Relaxed structures from a DFT study of cyclo[CCCH2CHCHCHCHCH2] adsorbed on Al/Ir-terminated IrAl(110)

They can include metastable forms and reference structures, such as a clean host or a free molecule. Learned potentials proposed many of the starting structures, and made any amorphous part.

A slab (Al32C8H8Ir32), relaxed in rev-vdW-DF2 with the first 32 atoms held:
80
Lattice="10.4141 0 0 -3.4714 9.8185 0 0 0 22.5" pbc="T T F"
Ir 0.868 1.227 6
Al 3.471 1.227 6
Ir 6.075 1.227 6
Al 8.678 1.227 6
Al 0 3.682 6
Ir 2.603 3.682 6
Al 5.207 3.682 6
Ir 7.81 3.682 6
Ir -0.868 6.136 6
Al 1.736 6.136 6
Ir 4.339 6.136 6
Al 6.943 6.136 6
Al -1.736 8.591 6
Ir 0.868 8.591 6
Al 3.471 8.591 6
Ir 6.075 8.591 6
Al 0 0 8.126
Ir 2.603 0 8.126
Al 5.207 0 8.126
Ir 7.81 0 8.126
Ir -0.868 2.455 8.126
Al 1.736 2.455 8.126
Ir 4.339 2.455 8.126
Al 6.943 2.455 8.126
Al -1.736 4.909 8.126
Ir 0.868 4.909 8.126
Al 3.471 4.909 8.126
Ir 6.075 4.909 8.126
Ir -2.603 7.364 8.126
Al 0 7.364 8.126
Ir 2.603 7.364 8.126
Al 5.207 7.364 8.126
Ir 0.872 1.236 10.187
Ir 6.121 1.196 10.238
Ir 2.596 3.675 10.187
Ir 7.775 3.689 10.222
Ir 4.306 6.139 10.211
Ir -0.887 6.167 10.222
Ir 0.913 8.558 10.238
Ir 6.061 8.621 10.21
Al 3.477 1.223 10.261
Al 8.684 1.254 10.292
Al -0.016 3.693 10.256
Al 5.202 3.666 10.289
Al 1.712 6.122 10.293
Al 6.949 6.132 10.284
Al -1.722 8.601 10.289
Al 3.471 8.591 10.305
Al 5.189 7.377 12.245
Ir 2.622 0.025 12.287
Ir 4.321 2.428 12.287
Ir -0.837 2.494 12.285
Ir 0.84 4.867 12.286
Al 5.17 0.026 12.412
Al 0.067 0.052 12.378
Al 3.444 4.828 12.378
Ir 6.127 4.928 12.36
Ir 7.809 7.307 12.36
Al 6.943 2.489 12.497
Ir 2.623 7.342 12.471
Al -0.032 7.351 12.497
Ir 4.367 9.808 12.471
Al 1.742 2.45 12.603
Al -1.713 4.893 12.56
C 5.664 6.198 13.996
C 6.458 7.32 13.996
C 3.189 6.693 14.547
C 5.169 9.489 14.547
C 2.875 8.102 14.554
C 3.736 9.317 14.556
H 8.916 0.673 14.894
H 2.335 6.1 14.894
H 6.665 0.354 14.975
C 4.51 6.02 14.963
H 1.887 8.33 14.972
C 6.242 8.467 14.963
H 4.312 4.943 15.084
H 7.192 9.011 15.085
H 4.778 6.402 15.966
H 5.97 8.086 15.966

A slab (Al32C8H8Ir32), relaxed in rev-vdW-DF2 with the first 32 atoms held:
80
Lattice="10.4141 0 0 -3.4714 9.8185 0 0 0 22.5" pbc="T T F"
Ir 0.868 1.227 6
Al 3.471 1.227 6
Ir 6.075 1.227 6
Al 8.678 1.227 6
Al 0 3.682 6
Ir 2.603 3.682 6
Al 5.207 3.682 6
Ir 7.81 3.682 6
Ir -0.868 6.136 6
Al 1.736 6.136 6
Ir 4.339 6.136 6
Al 6.943 6.136 6
Al -1.736 8.591 6
Ir 0.868 8.591 6
Al 3.471 8.591 6
Ir 6.075 8.591 6
Al 0 0 8.126
Ir 2.603 0 8.126
Al 5.207 0 8.126
Ir 7.81 0 8.126
Ir -0.868 2.455 8.126
Al 1.736 2.455 8.126
Ir 4.339 2.455 8.126
Al 6.943 2.455 8.126
Al -1.736 4.909 8.126
Ir 0.868 4.909 8.126
Al 3.471 4.909 8.126
Ir 6.075 4.909 8.126
Ir -2.603 7.364 8.126
Al 0 7.364 8.126
Ir 2.603 7.364 8.126
Al 5.207 7.364 8.126
Ir 0.871 1.233 10.196
Ir 6.111 1.215 10.227
Ir 2.604 3.683 10.208
Ir 7.781 3.7 10.21
Ir 4.317 6.106 10.206
Ir -0.893 6.167 10.227
Ir 0.894 8.57 10.21
Ir 6.076 8.593 10.197
Al 3.481 1.224 10.258
Al 8.691 1.244 10.279
Al -0.007 3.691 10.258
Al 5.204 3.665 10.292
Al 1.721 6.128 10.292
Al 6.952 6.137 10.285
Al -1.725 8.608 10.28
Al 3.468 8.6 10.285
Al 5.15 7.285 12.24
Ir 2.614 0.034 12.279
Ir 4.32 2.437 12.281
Ir -0.84 2.477 12.279
Ir 0.857 4.886 12.281
Ir 7.785 7.406 12.33
Ir 4.387 9.81 12.329
Ir 6.135 4.914 12.378
Ir 2.587 7.426 12.378
Al 5.198 0.025 12.49
Al 0.048 0.068 12.519
Al 6.959 2.441 12.49
Al -1.711 4.91 12.49
Al -0.02 7.376 12.49
Al 1.739 2.46 12.559
Al 3.456 4.889 12.577
C 6.39 7.827 13.915
C 5.25 8.636 13.915
C 5.904 5.403 14.54
C 3.121 7.382 14.541
C 4.481 5.155 14.853
C 3.353 5.957 14.853
H 6.486 4.582 14.981
C 6.558 6.743 14.97
H 2.154 7.663 14.979
C 4.172 8.439 14.97
H 4.284 4.109 15.121
H 2.429 5.427 15.119
H 7.633 6.557 15.114
H 3.645 9.393 15.116
H 6.153 7.055 15.949
H 4.601 8.157 15.949

A slab (Al32C8H8Ir32), relaxed in rev-vdW-DF2 with the first 32 atoms held:
80
Lattice="10.4141 0 0 -3.4714 9.8185 0 0 0 22.5" pbc="T T F"
Ir 0.868 1.227 6
Al 3.471 1.227 6
Ir 6.075 1.227 6
Al 8.678 1.227 6
Al 0 3.682 6
Ir 2.603 3.682 6
Al 5.207 3.682 6
Ir 7.81 3.682 6
Ir -0.868 6.136 6
Al 1.736 6.136 6
Ir 4.339 6.136 6
Al 6.943 6.136 6
Al -1.736 8.591 6
Ir 0.868 8.591 6
Al 3.471 8.591 6
Ir 6.075 8.591 6
Al 0 0 8.126
Ir 2.603 0 8.126
Al 5.207 0 8.126
Ir 7.81 0 8.126
Ir -0.868 2.455 8.126
Al 1.736 2.455 8.126
Ir 4.339 2.455 8.126
Al 6.943 2.455 8.126
Al -1.736 4.909 8.126
Ir 0.868 4.909 8.126
Al 3.471 4.909 8.126
Ir 6.075 4.909 8.126
Ir -2.603 7.364 8.126
Al 0 7.364 8.126
Ir 2.603 7.364 8.126
Al 5.207 7.364 8.126
Ir 0.881 1.246 10.182
Ir 2.598 3.674 10.194
Ir 7.768 3.697 10.23
Ir 4.328 6.121 10.177
Ir 0.896 8.556 10.23
Ir 6.095 8.619 10.218
Al 3.492 1.218 10.255
Ir 6.132 1.183 10.26
Al 8.686 1.256 10.284
Al -0.016 3.698 10.255
Al 5.193 3.653 10.274
Al 1.713 6.114 10.274
Al 6.937 6.135 10.293
Ir -0.928 6.176 10.26
Al -1.711 8.608 10.284
Al 3.471 8.585 10.293
Al 5.201 7.356 12.199
Ir 2.641 0.027 12.276
Al 0.067 0.096 12.313
Ir 4.321 2.417 12.282
Ir -0.854 2.499 12.276
Ir 0.839 4.88 12.282
Ir 6.02 4.896 12.316
Ir 2.609 7.308 12.316
Al 6.938 2.462 12.512
Al 3.398 4.805 12.511
Al 8.667 4.899 12.511
Al 0.008 7.361 12.512
Ir 7.765 7.364 12.491
Al 1.73 9.804 12.511
Ir 4.355 9.776 12.49
Al 1.739 2.459 12.594
C 5.092 5.991 13.909
C 3.951 6.797 13.909
C 6.946 8.498 14.35
C 5.698 9.381 14.35
H 9.482 0.571 14.65
C 7.207 7.113 14.642
C 4.305 9.165 14.642
H -2.622 9.13 14.65
C 6.128 6.101 15.013
C 3.711 7.81 15.013
H 7.319 0.177 15.192
H 6.6 5.122 15.171
H -2.272 6.959 15.192
H 2.63 7.929 15.171
H 5.686 6.403 15.981
H 4.142 7.494 15.982
